Relaxed surfaces of MoHf4Ge3 (I4/mcm)

Miller indices refer to the conventional cell with roughly a = 10.6 Å, c = 5.4 Å. A slab's termination, or an adsorbate's site, needn't be the most stable one. Unless it was free, the lattice is the bulk crystal's, which may come from another functional.

A (101) slab (18 Ge, 24 Hf and 6 Mo atoms), relaxed in r2SCAN:
48
Lattice="7.8242 0 0 0.8879 7.7737 0 0 0 28.3707" pbc="T T F"
Hf 4.003 0.086 7.748
Ge 1.518 1.146 7.944
Ge 0.6 5.086 8.049
Hf 2.922 3.484 8.191
Hf 7.772 7.716 8.393
Mo 5.813 5.178 8.465
Ge 5.314 2.32 8.74
Hf 2.81 6.316 9.17
Hf 7.864 2.885 9.588
Ge 5.256 6.875 10.371
Hf 2.959 1.501 10.487
Ge 0.482 0.356 10.641
Mo 4.858 4.28 10.59
Hf 7.765 5.711 10.816
Ge 2.207 4.088 11.085
Hf 5.792 1.255 11.416
Hf 2.964 6.505 12.241
Ge 6.555 3.622 12.585
Hf 1.004 1.982 12.826
Mo 3.918 3.472 13.038
Ge 8.283 7.373 12.986
Hf 5.772 6.215 13.155
Ge 3.468 0.88 13.432
Hf 0.965 4.78 13.864
Hf 5.971 1.41 14.507
Ge 3.468 5.309 14.938
Hf 2.052 7.748 15.215
Mo 3.018 2.717 15.333
Ge 7.365 6.59 15.384
Hf 5.933 4.207 15.545
Ge 0.381 2.567 15.786
Hf 4.861 7.458 16.13
Hf 1.144 4.934 16.955
Ge 4.729 2.101 17.286
Hf 6.995 0.478 17.555
Ge 6.455 5.834 17.73
Mo 2.078 1.909 17.781
Hf 3.977 4.688 17.883
Ge 2.568 7.088 18
Hf 6.896 3.304 18.783
Hf 5.014 7.647 19.201
Ge 1.622 3.869 19.631
Mo 1.123 1.012 19.906
Hf 7.877 6.247 19.978
Hf 4.015 2.705 20.18
Ge 6.337 1.103 20.322
Ge 5.418 5.044 20.427
Hf 2.933 6.103 20.623

A (100) slab (12 Ge, 16 Hf and 4 Mo atoms), relaxed in r2SCAN:
32
Lattice="5.2714 0 0 0 10.4184 0 0 0 24.7939" pbc="T T F"
Hf 0 0.924 7.581
Hf 2.636 9.495 7.581
Ge 0 3.546 8.214
Ge 2.636 6.872 8.214
Hf 2.636 2.407 8.839
Hf 0 8.011 8.839
Ge 1.318 0 9.776
Ge 3.954 0 9.776
Mo 1.318 5.209 9.857
Mo 3.954 5.209 9.857
Hf 0 2.246 10.68
Hf 2.636 8.173 10.68
Ge 2.636 3.505 11.39
Ge 0 6.914 11.39
Hf 2.636 0.771 12.114
Hf 0 9.648 12.114
Hf 0 4.439 12.68
Hf 2.636 5.98 12.68
Ge 0 1.705 13.404
Ge 2.636 8.714 13.404
Hf 2.636 2.964 14.114
Hf 0 7.455 14.114
Mo 1.318 0 14.937
Mo 3.954 0 14.937
Ge 1.318 5.209 15.018
Ge 3.954 5.209 15.018
Hf 0 2.802 15.955
Hf 2.636 7.616 15.955
Ge 2.636 1.663 16.579
Ge 0 8.756 16.579
Hf 2.636 4.285 17.213
Hf 0 6.133 17.213

A (211) slab (18 Ge, 24 Hf and 6 Mo atoms), relaxed in r2SCAN:
48
Lattice="7.8242 0 0 -2.6636 10.4738 0 0 0 25.0355" pbc="T T F"
Ge -0.522 5.787 7.738
Hf 5.289 3.701 7.839
Hf -0.04 8.85 7.806
Hf 4.815 7.054 7.978
Ge 2.147 1.162 8.354
Mo 4.74 0.737 8.616
Ge 2.622 8.701 8.794
Hf 1.001 3.743 8.897
Hf 5.076 10.12 8.949
Ge 3.354 5.11 9.192
Ge 6.636 2.294 9.7
Ge -1.348 7.804 9.89
Mo 3.944 2.547 9.983
Hf 1.145 6.632 10.073
Hf 5.936 5.16 10.289
Hf 0.304 9.94 10.502
Hf 3.924 7.407 11.004
Hf 1.032 1.834 11.223
Hf 5.752 0.207 11.309
Ge -2.221 9.562 11.614
Mo 3.031 4.365 11.733
Ge 0.384 4.663 11.896
Hf 5.935 3.141 12.507
Hf -0.774 7.332 12.529
Ge 1.68 8.587 12.483
Ge 3.481 1.887 12.553
Ge 4.777 5.811 13.139
Mo 2.13 6.109 13.302
Ge 7.381 0.911 13.422
Hf -0.591 10.267 13.726
Hf 4.128 8.639 13.812
Hf 1.236 3.067 14.031
Hf 4.856 0.534 14.533
Hf -0.775 5.314 14.746
Hf 4.016 3.841 14.963
Ge 6.508 2.67 15.146
Mo 1.216 7.927 15.052
Ge -1.476 8.179 15.335
Ge 1.807 5.364 15.843
Hf 0.085 0.354 16.086
Hf 4.16 6.73 16.139
Ge 2.539 1.773 16.242
Mo 0.42 9.737 16.42
Ge 3.014 9.312 16.681
Hf 0.346 3.42 17.057
Hf 5.2 1.623 17.229
Hf -0.128 6.773 17.196
Ge 5.682 4.686 17.298

A (001) slab (24 Ge, 32 Hf and 8 Mo atoms), relaxed in r2SCAN:
64
Lattice="10.4184 0 0 0 10.4184 0 0 0 25.5429" pbc="T T F"
Ge 5.209 5.209 7.337
Mo 0 5.209 7.857
Hf 7.492 4.496 8.617
Hf 2.927 5.922 8.617
Hf 4.519 2.918 8.726
Hf 5.9 7.501 8.726
Ge 1.784 3.455 8.779
Ge 8.634 6.963 8.779
Ge 6.981 1.716 8.888
Ge 3.437 8.703 8.888
Hf 2.374 0.791 9.024
Hf 9.656 2.501 9.04
Hf 0.762 7.918 9.04
Hf 8.044 9.627 9.024
Ge 0 0 9.933
Mo 5.209 0 9.976
Ge 5.209 5.209 10.013
Mo 0 5.209 10.173
Hf 6.055 2.938 11.376
Hf 2.909 4.388 11.362
Hf 7.509 6.03 11.362
Hf 4.363 7.48 11.376
Hf 8.186 0.806 11.519
Ge 3.564 1.667 11.453
Hf 0.811 2.24 11.541
Hf 9.607 8.178 11.541
Ge 6.855 8.752 11.453
Hf 2.233 9.613 11.519
Ge 8.796 3.581 11.586
Ge 1.623 6.837 11.586
Mo 5.209 0 12.57
Ge 5.209 5.209 12.691
Ge 0 0 12.852
Mo 0 5.209 12.973
Ge 6.832 1.628 13.956
Hf 4.398 2.969 14.002
Hf 7.442 4.404 14.024
Hf 2.976 6.015 14.024
Hf 6.02 7.45 14.002
Ge 3.587 8.791 13.956
Ge 1.645 3.542 14.09
Ge 8.773 6.876 14.09
Hf 2.3 0.821 14.181
Hf 9.573 2.271 14.167
Hf 0.846 8.147 14.167
Hf 8.119 9.597 14.181
Mo 5.209 0 15.37
Ge 0 0 15.53
Mo 0 5.209 15.567
Ge 5.209 5.209 15.61
Hf 5.971 2.708 16.503
Hf 2.835 4.418 16.519
Hf 7.583 6.001 16.519
Hf 4.447 7.71 16.503
Ge 8.647 3.494 16.655
Ge 1.772 6.925 16.655
Ge 3.425 1.754 16.764
Hf 0.691 2.292 16.817
Hf 9.728 8.127 16.817
Ge 6.994 8.664 16.764
Hf 8.136 0.713 16.926
Hf 2.282 9.705 16.926
Mo 5.209 0 17.686
Ge 0 0 18.206

A (411) slab (30 Ge, 40 Hf and 10 Mo atoms), relaxed in r2SCAN:
80
Lattice="10.8072 0 0 1.1649 11.6178 0 0 0 25.4881" pbc="T T F"
Ge 7.943 6.602 7.416
Hf 3.159 8.303 7.648
Ge 11.368 9.204 7.775
Mo 7.434 0.834 8.051
Hf 5.294 5.35 8.072
Hf 5.797 11.064 8.113
Ge 9.883 1.737 8.163
Ge 3.01 1.818 8.23
Hf 0.933 3.791 8.185
Hf 8.245 4.086 8.195
Ge 5.937 8.129 8.336
Hf 2.422 11.28 8.297
Hf 8.479 9.231 8.37
Ge 2.486 5.934 8.656
Hf 10.414 6.597 8.697
Mo 5.62 2.211 8.928
Hf 10.432 11.047 9.748
Ge 4.055 9.568 9.813
Mo 3.546 3.781 9.924
Ge 6.344 0.053 10.188
Hf 7.66 6.666 10.266
Hf 1.548 8.265 10.288
Hf 0.727 1.988 10.422
Hf 8.146 2.212 10.546
Ge 6.072 4.381 10.451
Ge 9.803 4.553 10.47
Hf 4.363 6.9 10.473
Hf 3.432 0.504 10.688
Ge 9.446 8.659 10.921
Mo 1.572 5.089 11.011
Ge 2.125 10.894 11.017
Hf 6.49 9.343 11.072
Hf 5.435 2.201 12.1
Ge 9.828 0.679 12.159
Mo 10.415 6.505 12.183
Ge 2.547 2.965 12.264
Hf 3.81 9.372 12.624
Hf 8.516 11.066 12.619
Hf 7.677 4.785 12.664
Ge 2.158 7.109 12.707
Ge 5.957 7.287 12.782
Hf 11.245 9.611 12.824
Hf 10.406 3.33 12.869
Hf 4.305 5.024 12.864
Ge 5.568 11.431 13.224
Ge 7.929 2.099 13.329
Mo 8.507 7.892 13.305
Hf 1.516 0.577 13.388
Hf 1.626 5.053 14.416
Ge 5.99 3.502 14.471
Mo 6.543 9.307 14.477
Ge 9.476 5.738 14.567
Hf 3.518 2.274 14.8
Hf 9.611 0.567 14.942
Hf 3.753 7.496 15.015
Ge 9.119 9.843 15.019
Ge 2.043 10.015 15.037
Hf 6.223 0.79 15.066
Hf 6.567 6.131 15.2
Hf 11.263 7.731 15.222
Ge 0.606 2.726 15.3
Mo 4.57 10.615 15.565
Hf 8.49 3.35 15.74
Ge 4.06 4.828 15.675
Mo 1.33 0.568 16.56
Hf 8.509 7.799 16.791
Ge 5.63 8.463 16.832
Hf 10.443 5.165 17.118
Hf 5.693 3.117 17.191
Ge 2.178 6.268 17.152
Ge 3.94 0.96 17.258
Ge 7.874 1.042 17.325
Hf 10.678 10.311 17.293
Hf 7.183 10.606 17.303
Mo 10.324 1.944 17.437
Hf 2.319 3.333 17.375
Hf 2.821 9.046 17.416
Ge 7.554 5.192 17.713
Hf 4.956 6.094 17.84
Ge 10.979 7.794 18.072

A (110) slab (12 Ge, 16 Hf and 4 Mo atoms), relaxed in r2SCAN with the first 11 atoms held:
32
Lattice="5.2714 0 0 2.6357 7.3669 0 0 0 28.2509" pbc="T T F"
Hf 5.271 1.041 11.901
Hf 5.271 6.326 11.901
Ge 2.636 1.361 13.384
Mo 1.318 3.683 13.384
Mo 3.954 3.683 13.384
Ge 2.636 6.006 13.384
Hf 5.271 1.041 14.867
Hf 5.271 6.326 14.867
Ge 5.271 3.683 15.706
Hf 2.636 2.201 16.026
Hf 2.636 5.166 16.026
Hf 2.636 0.803 7.498
Hf 2.636 6.564 7.498
Ge 2.636 3.683 8.193
Hf 5.271 2.159 8.646
Hf 5.271 5.208 8.646
Ge 1.318 0 9.733
Ge 3.954 0 9.733
Hf 2.636 2.211 10.729
Hf 2.636 5.156 10.729
Ge 5.271 3.683 11.053
Ge 1.318 0 17.163
Ge 3.954 0 17.163
Hf 5.271 2.222 18.075
Hf 5.271 5.145 18.075
Ge 2.636 3.683 18.256
Hf 2.636 1.092 19.533
Hf 2.636 6.275 19.533
Mo 1.391 3.683 20.461
Mo 3.88 3.683 20.461
Ge 5.271 1.478 20.747
Ge 5.271 5.889 20.747

A (321) slab (30 Ge, 40 Hf and 10 Mo atoms), relaxed in r2SCAN:
80
Lattice="7.8242 0 0 3.3848 14.4305 0 0 0 26.5953" pbc="T T F"
Ge 6.599 6.638 7.377
Ge 3.397 4.23 7.594
Hf 1.192 2.725 7.821
Hf 8.194 8.828 7.758
Hf 6.133 11.724 7.827
Ge 2.248 0.092 7.855
Ge 8.925 11.445 7.902
Hf 9.03 5.799 8.206
Hf 3.205 9.882 8.295
Hf 6.022 4.236 8.45
Mo 8.133 13.798 8.429
Ge 5.681 8.948 8.515
Ge 6.528 1.453 8.571
Hf 3.289 13.184 8.634
Hf 4.002 6.71 8.718
Mo 3.904 1.882 8.96
Ge 9.571 8.326 10.02
Ge 4.729 11.203 10.072
Mo 3.024 3.947 10.226
Hf 7.079 7.141 10.197
Ge 8.196 4.368 10.322
Hf 0.976 1.418 10.361
Hf 6.328 13.439 10.353
Hf 7.249 10.198 10.641
Hf 9.118 14.345 10.832
Ge 4.808 5.75 11.137
Hf 4.275 8.687 11.078
Hf 5.932 2.992 11.206
Hf 10.008 11.057 11.227
Mo 2.168 6.116 11.394
Ge 3.793 13.301 11.388
Ge 3.457 1.739 11.587
Mo 9.077 8.31 12.618
Ge 7.745 12.591 12.58
Ge 7.388 1.066 12.693
Hf 1.179 3.336 12.75
Hf 5.248 11.372 12.817
Hf 7.024 5.75 12.861
Ge 6.465 8.682 12.864
Hf 2.071 0.041 13.311
Hf 3.977 4.227 13.285
Ge 2.969 10.016 13.731
Hf 10.234 12.948 13.734
Hf 4.869 0.931 13.845
Hf 4.185 7.326 13.778
Ge 6.485 3.202 13.902
Ge 1.688 6.107 14.015
Mo 8.18 10.388 13.977
Ge 2.591 2.529 15.008
Ge 5.64 5.397 15.208
Mo 7.265 12.582 15.201
Hf 7.941 1.275 15.389
Hf 7.25 7.641 15.368
Hf 5.158 10.011 15.517
Ge 4.625 12.948 15.458
Hf 8.14 4.353 15.763
Hf 2.184 8.501 15.954
Hf 5.072 2.849 16.234
Hf 3.106 5.259 16.243
Ge 9.062 14.33 16.273
Mo 3.025 0.321 16.369
Hf 10.179 11.558 16.398
Ge 4.704 7.495 16.523
Ge 7.686 10.372 16.576
Mo 2.145 2.386 17.635
Hf 5.431 11.988 17.877
Ge 7.345 2.815 18.024
Hf 6.144 5.514 17.961
Hf 0.026 0.032 18.146
Ge 3.752 9.75 18.081
Mo 1.3 4.9 18.166
Hf 6.228 8.816 18.3
Hf 8.228 12.899 18.389
Ge 3.8 4.176 18.74
Ge 8.333 7.253 18.694
Hf 4.857 1.543 18.774
Hf 3.3 6.975 18.768
Hf 9.064 9.871 18.837
Ge 2.652 0.038 19.001
Ge 2.834 12.06 19.218

A (111) slab (30 Ge, 40 Hf and 10 Mo atoms), relaxed in r2SCAN:
80
Lattice="11.6761 0 0 -2.3799 11.431 0 0 0 25.7174" pbc="T T F"
Ge 5.518 6.878 7.713
Ge 7.644 3.243 8.242
Hf 0.529 6.198 8.248
Ge 0.622 9.015 8.199
Hf 10.359 3.954 8.275
Hf 4.825 4.367 8.43
Hf 1.495 0.13 8.47
Ge 4.409 10.685 8.452
Hf 3.288 8.205 8.619
Mo 6.604 9.005 8.697
Hf 8.931 0.882 8.768
Mo 1.72 3.375 8.768
Ge 3.747 1.73 8.914
Hf 7.747 5.941 9.004
Hf 9.653 8.322 9.016
Ge -0.335 1.903 9.729
Ge 2.672 5.682 9.793
Hf 6.297 1.558 10.113
Hf 2.046 10.654 10.059
Ge 10.201 5.942 10.43
Hf 8.427 10.731 10.5
Hf 5.124 6.751 10.561
Ge -0.567 9.982 10.638
Ge 6.419 4.257 10.667
Mo 5.387 9.86 10.74
Mo 0.597 4.25 10.751
Hf 9.036 3.462 10.887
Hf 0.719 7.579 10.861
Ge 7.426 8.208 11.032
Hf 1.901 1.279 11.207
Hf 3.776 3.613 11.221
Ge 8.467 0.825 11.723
Ge 3.173 8.683 11.713
Hf 7.893 5.891 12.403
Hf 9.815 8.212 12.389
Ge 4.402 1.169 12.486
Hf 10.911 1.961 12.704
Hf 2.551 6.077 12.735
Ge -1.78 10.941 12.844
Mo 4.073 10.924 12.824
Ge 5.238 5.237 12.874
Mo -0.615 5.254 12.893
Hf 6.603 2.787 13.014
Hf 0.907 10.101 12.982
Ge 1.436 3.579 13.231
Hf 5.319 7.967 13.329
Hf 7.241 10.288 13.314
Ge 9.047 3.923 13.994
Ge 0.285 7.496 14.005
Hf 2.062 1.135 14.497
Hf 3.937 3.469 14.51
Ge 7.708 7.97 14.685
Hf 8.478 1.285 14.831
Hf 2.739 8.6 14.856
Mo 5.241 0.498 14.967
Mo 9.748 6.318 14.977
Ge 11.095 0.491 15.05
Ge 4.025 6.197 15.079
Hf 6.707 5.448 15.218
Hf -1.666 9.428 15.157
Ge 4.933 10.237 15.288
Hf -0.459 3.19 15.605
Hf 1.412 5.525 15.658
Ge 0.786 10.497 15.925
Ge 6.173 2.845 15.989
Hf 5.481 7.857 16.701
Hf 7.387 10.238 16.713
Ge 2.091 3.017 16.803
Mo 4.118 1.373 16.95
Hf 8.583 3.866 16.95
Mo 8.531 7.174 17.02
Hf 0.17 7.974 17.098
Hf 4.343 4.617 17.247
Hf 1.013 0.381 17.288
Ge -0.951 5.494 17.265
Hf 7.155 0.793 17.443
Ge 9.87 1.505 17.475
Ge 2.836 7.164 17.518
Hf 2.93 9.98 17.47
Ge 9.617 9.301 18.005

A (301) slab (24 Ge, 32 Hf and 8 Mo atoms), relaxed in r2SCAN with the first 24 atoms held:
64
Lattice="10.4184 0 0 5.2092 9.4688 0 0 0 26.3799" pbc="T T F"
Ge 13.986 9.23 11.087
Ge 12.061 5.97 11.244
Hf 11.238 8.872 11.63
Hf 7.502 2.415 11.85
Ge 5.209 3.966 11.891
Mo 10.418 3.966 11.891
Hf 7.502 5.518 11.931
Hf 6.029 8.529 12.151
Ge 1.642 1.962 12.537
Ge 8.776 8.171 12.694
Hf 4.39 1.605 13.08
Hf 2.917 4.616 13.3
Ge 5.209 6.167 13.341
Mo 10.418 6.167 13.341
Hf 13.335 7.719 13.381
Hf 9.599 1.261 13.601
Ge 8.776 4.163 13.987
Ge 6.851 0.903 14.144
Hf 6.029 3.806 14.53
Hf 2.292 0.451 14.831
Hf 7.502 6.817 14.75
Ge 5.209 8.368 14.791
Mo 10.418 8.368 14.791
Hf 11.238 3.462 15.051
Ge 10.365 6.684 7.376
Hf 8.036 5.467 7.633
Hf 7.852 8.43 7.672
Mo 5.454 6.637 7.859
Hf 4.045 2.109 8.012
Ge 3.496 4.914 8.219
Ge 1.44 1.512 8.336
Hf 11.184 4.337 8.674
Ge 10.493 9.114 8.653
Hf 12.628 7.38 8.821
Hf 7.724 1.239 9.028
Mo 5.238 8.799 9.094
Hf 5.994 4.158 9.307
Ge 8.743 3.851 9.836
Ge 7.003 7.056 9.825
Hf 9.678 6.708 10.149
Hf 2.98 0.231 10.376
Ge 5.264 1.733 10.393
Mo 10.356 1.755 10.468
Hf 2.883 3.349 10.504
Hf 4.397 6.375 10.673
Ge 12.065 6.372 15.436
Ge 3.475 3.151 15.504
Hf 4.396 5.981 15.984
Hf 13.343 9.088 16.113
Mo 5.135 1.221 16.186
Ge 10.486 1.148 16.311
Hf 8.207 2.79 16.493
Hf 9.691 5.687 16.622
Ge 6.899 5.249 16.935
Ge 8.798 8.507 16.878
Mo 5.151 3.397 17.406
Hf 6.129 8.173 17.369
Hf 2.553 1.665 17.613
Hf 12.66 4.884 17.699
Hf 11.308 8.033 17.841
Ge 10.523 3.26 18
Ge 6.704 1.257 18.255
Ge 14.029 7.419 18.337
Hf 9.26 0.679 18.67

A (112) slab (30 Ge, 40 Hf and 10 Mo atoms), relaxed in r2SCAN:
80
Lattice="7.8242 0 0 0 14.7339 0 0 0 27.4083" pbc="T T F"
Mo 4.689 3.683 7.8
Hf 1.965 9.589 8.106
Hf 1.965 12.512 8.106
Ge 2.082 3.683 8.178
Hf 2.995 1.15 8.343
Hf 2.995 6.216 8.343
Ge 0.479 0.018 8.425
Ge 0.479 7.349 8.425
Ge 4.358 8.596 8.85
Ge 4.358 13.505 8.85
Hf 5.848 1.128 9.183
Hf 5.848 6.239 9.183
Hf 6.87 9.519 9.582
Hf 6.87 12.582 9.582
Ge 6.596 3.683 9.705
Mo 3.91 11.05 9.862
Mo 3.985 3.683 10.037
Hf 1.014 2.182 10.318
Hf 1.014 5.185 10.318
Ge 1.253 11.05 10.481
Hf 2.026 8.383 10.74
Hf 2.026 13.717 10.74
Ge 7.375 0 11.187
Ge 7.375 7.366 11.187
Ge 3.477 1.357 11.25
Ge 3.477 6.01 11.25
Hf 4.874 8.414 11.721
Hf 4.874 13.687 11.721
Ge 5.685 11.05 11.951
Hf 5.955 2.187 12.131
Hf 5.955 5.18 12.131
Mo 3.062 11.05 12.401
Mo 2.999 3.683 12.527
Hf 0.094 9.57 12.829
Hf 0.094 12.531 12.829
Ge 0.379 3.683 12.912
Hf 1.176 1.013 13.199
Hf 1.176 6.354 13.199
Ge 6.492 7.382 13.704
Ge 2.58 8.761 13.704
Ge 2.58 13.339 13.704
Ge 6.492 14.719 13.704
Hf 3.985 1.013 14.209
Hf 3.985 6.354 14.209
Ge 4.781 3.683 14.497
Hf 5.067 9.57 14.579
Hf 5.067 12.531 14.579
Mo 2.162 3.683 14.882
Mo 2.098 11.05 15.007
Hf 7.03 2.187 15.277
Hf 7.03 5.18 15.277
Ge 7.3 11.05 15.457
Hf 0.287 8.414 15.687
Hf 0.287 13.687 15.687
Ge 5.61 0 16.221
Ge 1.684 1.357 16.158
Ge 1.684 6.01 16.158
Ge 5.61 7.366 16.221
Hf 3.134 8.383 16.669
Hf 3.134 13.717 16.669
Ge 3.907 11.05 16.928
Hf 4.147 2.182 17.091
Hf 4.147 5.185 17.091
Mo 1.175 3.683 17.372
Mo 1.251 11.05 17.547
Ge 6.389 3.683 17.703
Hf 6.115 9.519 17.826
Hf 6.115 12.582 17.826
Hf 7.137 1.128 18.225
Hf 7.137 6.239 18.225
Ge 0.803 8.596 18.559
Ge 0.803 13.505 18.559
Ge 4.682 0.018 18.984
Ge 4.682 7.349 18.984
Hf 2.166 1.15 19.065
Hf 2.166 6.216 19.065
Ge 3.079 3.683 19.231
Hf 3.195 9.589 19.302
Hf 3.195 12.512 19.302
Mo 0.472 3.683 19.608

A (310) slab (24 Ge, 32 Hf and 8 Mo atoms), relaxed in r2SCAN with the first 24 atoms held:
64
Lattice="5.2714 0 0 2.6357 16.473 0 0 0 27.8012" pbc="T T F"
Ge 2.636 7.019 11.456
Hf 2.636 9.831 11.708
Hf 5.271 11.386 12.226
Hf 5.271 1.916 12.35
Mo 1.318 4.942 12.495
Mo 3.954 4.942 12.495
Hf 5.271 7.968 12.639
Hf 2.636 14.97 12.763
Hf 2.636 0.053 13.281
Ge 2.636 2.865 13.533
Ge 5.271 13.787 13.712
Ge 3.954 9.884 14.142
Ge 6.589 9.884 14.142
Hf 2.636 12.318 14.089
Hf 2.636 7.45 14.195
Ge 5.271 5.98 14.572
Ge 5.271 0.43 14.751
Hf 5.271 3.242 15.003
Hf 2.636 4.797 15.521
Hf 5.271 11.799 15.644
Mo 3.954 14.826 15.789
Mo 6.589 14.826 15.789
Hf 2.636 1.379 15.934
Hf 5.271 8.381 16.057
Ge 1.28 6.781 7.461
Ge 3.991 6.781 7.461
Hf 5.271 4.39 7.728
Hf 5.271 9.352 7.672
Ge 2.636 2.593 7.934
Ge 5.271 13.544 8.216
Hf 5.271 16.304 8.399
Hf 5.271 1.563 8.96
Hf 2.636 8.607 8.984
Hf 2.636 14.419 9.168
Hf 2.636 5.147 9.296
Mo 3.97 11.492 9.384
Mo 6.573 11.492 9.384
Hf 5.271 6.643 10.008
Ge 5.271 9.391 10.304
Ge 5.271 3.907 10.422
Hf 2.636 2.463 10.799
Ge 3.936 16.456 10.798
Ge 6.607 16.456 10.798
Hf 5.271 14.054 10.94
Ge 2.636 12.627 11.312
Hf 2.636 9.958 16.657
Ge 2.636 12.804 16.826
Ge 2.636 7.109 16.856
Hf 5.271 5.722 17.344
Hf 5.271 0.836 17.445
Ge 1.355 3.307 17.494
Ge 3.917 3.307 17.494
Ge 5.271 15.844 17.86
Ge 5.271 10.372 18.33
Hf 5.271 13.159 18.262
Mo 1.378 8.144 18.802
Mo 3.893 8.144 18.802
Hf 2.636 14.707 18.879
Hf 2.636 5.397 19.084
Hf 2.636 11.542 19.177
Hf 2.636 1.632 19.353
Hf 5.271 3.482 19.849
Ge 5.271 6.244 20.076
Ge 5.271 0.814 20.227

A (210) slab (30 Ge, 40 Hf and 10 Mo atoms), relaxed in r2SCAN:
80
Lattice="5.2714 0 0 0 23.2963 0 0 0 25.7873" pbc="T T F"
Ge 0 18.452 7.617
Hf 2.636 10.039 7.663
Hf 2.636 13.047 7.693
Ge 0 0.58 8.079
Hf 2.636 2.302 8.071
Ge 1.341 4.682 8.092
Ge 3.931 4.682 8.092
Ge 0 8.563 8.193
Hf 0 21.125 8.208
Hf 0 11.327 8.31
Hf 2.636 7.118 8.512
Mo 1.378 16.403 8.599
Mo 3.893 16.403 8.599
Ge 0 14.118 8.687
Hf 2.636 19.165 8.698
Hf 2.636 22.72 8.982
Hf 0 2.887 9.746
Hf 0 6.337 9.836
Ge 2.636 11.525 9.868
Hf 2.636 14.301 10.384
Hf 0 18.552 10.407
Mo 1.309 9.309 10.489
Mo 3.963 9.309 10.489
Hf 2.636 4.334 10.615
Ge 1.332 20.945 10.6
Ge 3.939 20.945 10.6
Ge 2.636 1.572 10.712
Ge 2.636 17.161 10.675
Hf 0 0.098 10.933
Hf 0 12.336 11.095
Ge 2.636 7.08 11.21
Hf 0 15.75 11.223
Ge 0 4.498 12.044
Hf 2.636 19.259 12.381
Hf 2.636 22.65 12.371
Hf 2.636 11.566 12.535
Hf 0 7.272 12.732
Ge 0 10.06 12.674
Mo 1.315 2.33 12.894
Mo 3.956 2.33 12.894
Ge 1.336 13.978 12.894
Ge 3.936 13.978 12.894
Ge 0 17.896 13.113
Hf 0 20.683 13.056
Hf 2.636 16.389 13.252
Hf 2.636 5.306 13.416
Hf 2.636 8.696 13.406
Ge 0 0.162 13.743
Hf 0 12.206 14.564
Ge 2.636 20.876 14.577
Hf 0 15.62 14.692
Hf 0 4.561 14.854
Ge 2.636 3.087 15.075
Ge 2.636 10.794 15.112
Hf 2.636 0.325 15.172
Ge 1.332 7.011 15.187
Ge 3.939 7.011 15.187
Mo 1.309 18.647 15.298
Mo 3.963 18.647 15.298
Hf 0 9.403 15.38
Hf 2.636 13.654 15.403
Ge 2.636 16.43 15.919
Hf 0 1.772 16.042
Hf 0 21.619 15.951
Hf 2.636 5.235 16.806
Hf 2.636 8.791 17.089
Ge 0 13.837 17.101
Mo 1.378 11.552 17.188
Mo 3.893 11.552 17.188
Hf 2.636 20.838 17.275
Hf 0 16.629 17.477
Hf 0 6.831 17.579
Ge 0 19.393 17.595
Hf 2.636 2.357 17.717
Ge 0 4.079 17.708
Ge 1.341 23.274 17.696
Ge 3.931 23.274 17.696
Hf 2.636 14.908 18.094
Hf 2.636 17.917 18.125
Ge 0 9.503 18.17

A (110) slab (24 Ge, 32 Hf and 8 Mo atoms), relaxed in r2SCAN:
64
Lattice="5.2714 0 0 0 14.7339 0 0 0 29.7339" pbc="T T F"
Ge 0 1.428 7.547
Ge 0 5.939 7.547
Mo 1.386 3.683 7.893
Mo 3.886 3.683 7.893
Hf 2.636 1.107 8.804
Hf 2.636 6.26 8.804
Hf 0 8.275 8.935
Hf 0 13.826 8.935
Ge 0 11.05 9.581
Ge 2.636 3.683 10.107
Hf 2.636 9.526 10.12
Hf 2.636 12.575 10.12
Hf 0 2.229 10.225
Hf 0 5.138 10.225
Ge 1.338 0.021 11.144
Ge 3.934 0.021 11.144
Ge 1.338 7.346 11.144
Ge 3.934 7.346 11.144
Hf 0 9.57 12.122
Hf 0 12.531 12.122
Hf 2.636 2.179 12.339
Hf 2.636 5.187 12.339
Ge 2.636 11.05 12.481
Ge 0 3.683 12.633
Hf 0 1.044 13.38
Hf 0 6.323 13.38
Hf 2.636 8.399 13.364
Hf 2.636 13.702 13.364
Ge 0 8.725 14.792
Mo 1.317 11.05 14.802
Mo 3.955 11.05 14.802
Ge 0 13.376 14.792
Ge 2.636 1.358 14.942
Mo 1.319 3.683 14.931
Mo 3.952 3.683 14.931
Ge 2.636 6.009 14.942
Hf 0 1.032 16.37
Hf 0 6.335 16.37
Hf 2.636 8.411 16.354
Hf 2.636 13.69 16.354
Ge 2.636 11.05 17.101
Ge 0 3.683 17.253
Hf 0 9.546 17.395
Hf 0 12.554 17.395
Hf 2.636 2.203 17.612
Hf 2.636 5.164 17.612
Ge 1.298 7.387 18.59
Ge 3.973 7.387 18.59
Ge 1.298 14.713 18.59
Ge 3.973 14.713 18.59
Hf 2.636 9.596 19.509
Hf 2.636 12.505 19.509
Hf 0 2.159 19.614
Hf 0 5.208 19.614
Ge 0 11.05 19.627
Ge 2.636 3.683 20.153
Hf 2.636 0.908 20.799
Hf 2.636 6.459 20.799
Hf 0 8.474 20.93
Hf 0 13.627 20.93
Mo 1.25 11.05 21.84
Mo 4.021 11.05 21.84
Ge 2.636 8.795 22.187
Ge 2.636 13.306 22.187
